Relaxed structures: Pnnm OsSb2(110) on P21/m ZrS3(001)

2 cells of OsSb2(110) on 3 of ZrS3(001), with [001] along [1-10]; the film is strained by −0.6% and −2.4% in the plane and +0.8% along its normal. The learned potential PET-MAD placed the film on the substrate, for up to three pairs of terminations. DFT then relaxed up to 6 Å on each side of the interface, with the rest of the substrate held and the rest of the film rigid, and the same atoms of each slab alone.

The interface (20 Os, 54 S, 40 Sb and 18 Zr atoms), relaxed in r2SCAN+rVV10:
132
Lattice="3.6367 5.1429 0 -7.2734 5.1429 0 0 0 61.44" pbc="T T F"
S -2.734 1.978 6.729
S 0.903 1.978 6.729
S -6.364 5.057 6.722
S -2.727 5.057 6.722
S 0.91 5.057 6.722
S -2.734 7.121 6.729
Zr -0.911 0.947 8.298
Zr -4.548 6.089 8.298
Zr -0.911 6.089 8.298
S -4.546 3.519 9.21
S -0.909 3.518 9.21
S -4.546 8.661 9.21
S -6.365 6.085 10.162
S -2.728 6.085 10.162
S 0.908 6.085 10.162
Zr -2.727 3.515 11.073
Zr 0.909 3.515 11.073
Zr -2.727 8.658 11.073
S -0.909 2.474 12.633
S -4.546 7.617 12.633
S -0.909 7.617 12.633
S -4.546 4.537 12.653
S -0.909 4.537 12.653
S 2.728 4.537 12.653
S -2.727 3.149 15.693
S 0.909 3.149 15.693
S -6.364 6.229 15.673
S -2.727 6.229 15.673
S 0.909 6.229 15.673
S -2.727 8.292 15.693
Zr -0.909 2.108 17.252
Zr -4.546 7.251 17.252
Zr -0.909 7.251 17.252
S -4.546 4.681 18.149
S -0.909 4.681 18.149
S 2.728 4.681 18.149
S -2.727 2.108 19.122
S 0.909 2.108 19.122
S -2.727 7.251 19.122
Zr -6.364 4.681 20.019
Zr -2.727 4.681 20.019
Zr 0.909 4.681 20.019
S -4.546 3.64 21.579
S -0.909 3.64 21.579
S -4.546 5.703 21.599
S -0.909 5.703 21.599
S 2.728 5.703 21.599
S -4.546 8.783 21.579
S -2.727 2.251 24.619
S 0.909 2.251 24.619
S -2.727 4.315 24.639
S 0.909 4.315 24.639
S -2.727 7.394 24.619
S -2.727 9.458 24.639
Zr -4.546 3.274 26.199
Zr -0.909 3.274 26.199
Zr -4.546 8.417 26.199
S -0.921 0.702 27.088
S -4.544 5.84 27.082
S -0.897 5.848 27.098
S -2.727 3.268 28.075
S 0.906 3.272 28.069
S -2.725 8.411 28.068
Zr -6.378 5.836 28.936
Zr -2.718 5.839 28.941
Zr 0.923 5.844 28.973
S -4.543 4.814 30.512
S -0.91 4.792 30.537
S 2.728 4.806 30.544
S -4.559 6.885 30.458
S -0.902 1.731 30.558
S -0.915 6.859 30.599
Sb -2.729 7.97 33.261
Sb -5.054 5.711 33.594
Sb -2.537 2.035 34.275
Sb -0.737 4.582 34.322
Os -4.612 3.481 35.108
Os -2.799 6.065 35.089
Os -0.015 2.167 35.211
Os 1.715 4.802 35.249
Sb -6.687 4.897 36.022
Sb -4.817 7.543 36.017
Sb -3.237 4.445 37.189
Sb -1.443 7.03 37.177
Sb -0.913 2.801 37.56
Sb 0.868 5.399 37.579
Sb -6.602 4.886 38.835
Sb -4.784 7.457 38.835
Os -1.362 1.19 39.646
Os 0.456 3.762 39.646
Os -4.09 5.048 39.641
Os -2.272 7.62 39.641
Sb -3.398 2.643 40.451
Sb -1.58 5.214 40.451
Sb -0.007 2.158 41.713
Sb 1.812 4.729 41.713
Sb -4.968 5.673 42.058
Sb -3.149 8.245 42.058
Sb -3.397 2.62 43.319
Sb -1.579 5.191 43.319
Os -0.885 2.782 44.124
Os -5.43 4.067 44.13
Os 0.933 5.353 44.124
Os -3.612 6.638 44.13
Sb -0.193 0.377 44.934
Sb 1.625 2.948 44.934
Sb -4.075 5.034 46.197
Sb -2.256 7.606 46.197
Sb -1.762 3.407 46.542
Sb 0.056 5.978 46.542
Sb -0.192 0.353 47.803
Sb 1.627 2.924 47.803
Os -2.225 1.801 48.613
Os -0.406 4.372 48.613
Os -4.953 5.658 48.608
Os -3.135 8.23 48.608
Sb -4.261 3.253 49.418
Sb -2.443 5.824 49.418
Sb -0.834 2.746 50.698
Sb 0.985 5.318 50.698
Sb -5.786 6.25 51.103
Sb -3.968 8.822 51.103
Sb -4.18 3.187 52.212
Sb -2.361 5.758 52.212
Os -1.719 3.376 53.072
Os 0.099 5.947 53.072
Os -6.207 4.617 53.17
Os -4.389 7.189 53.17
Sb -1.021 0.952 53.892
Sb 0.797 3.524 53.892
Sb -4.056 5.022 54.809
Sb -2.237 7.593 54.809

The strained slab of Pnnm OsSb2(110) alone (20 Os and 40 Sb atoms), relaxed in r2SCAN+rVV10:
60
Lattice="3.6367 5.1429 0 -7.2734 5.1429 0 0 0 34.56" pbc="T T F"
Sb -4.967 5.62 6.623
Sb -3.15 8.192 6.624
Sb -2.551 1.983 7.477
Sb -0.733 4.555 7.476
Os -0.03 2.128 8.338
Os -4.633 3.455 8.252
Os 1.789 4.699 8.338
Os -2.814 6.026 8.252
Sb -6.658 4.886 9.192
Sb -4.84 7.458 9.192
Sb -3.251 4.406 10.33
Sb -1.432 6.978 10.33
Sb -0.925 2.761 10.706
Sb 0.893 5.332 10.706
Sb -6.602 4.837 11.985
Sb -4.784 7.409 11.985
Os -1.362 1.142 12.796
Os 0.457 3.713 12.796
Os -4.09 4.999 12.791
Os -2.272 7.571 12.791
Sb -3.398 2.594 13.601
Sb -1.58 5.166 13.601
Sb -0.006 2.109 14.863
Sb 1.812 4.681 14.863
Sb -4.968 5.625 15.208
Sb -3.149 8.196 15.208
Sb -3.397 2.571 16.469
Sb -1.578 5.142 16.469
Os -0.885 2.733 17.274
Os -5.43 4.018 17.279
Os 0.934 5.304 17.274
Os -3.612 6.59 17.279
Sb -0.193 0.328 18.084
Sb 1.626 2.899 18.084
Sb -4.074 4.986 19.347
Sb -2.256 7.557 19.347
Sb -1.762 3.358 19.692
Sb 0.056 5.93 19.692
Sb -0.191 0.304 20.952
Sb 1.627 2.876 20.952
Os -2.225 1.752 21.763
Os -0.406 4.323 21.763
Os -4.953 5.609 21.758
Os -3.134 8.181 21.758
Sb -4.261 3.204 22.568
Sb -2.442 5.776 22.568
Sb -0.834 2.698 23.847
Sb 0.985 5.269 23.847
Sb -5.786 6.202 24.253
Sb -3.968 8.773 24.253
Sb -4.18 3.138 25.362
Sb -2.361 5.71 25.362
Os -1.719 3.327 26.222
Os 0.1 5.898 26.222
Os -6.207 4.569 26.32
Os -4.388 7.14 26.32
Sb -1.021 0.903 27.042
Sb 0.798 3.475 27.042
Sb -4.055 4.973 27.959
Sb -2.237 7.545 27.959
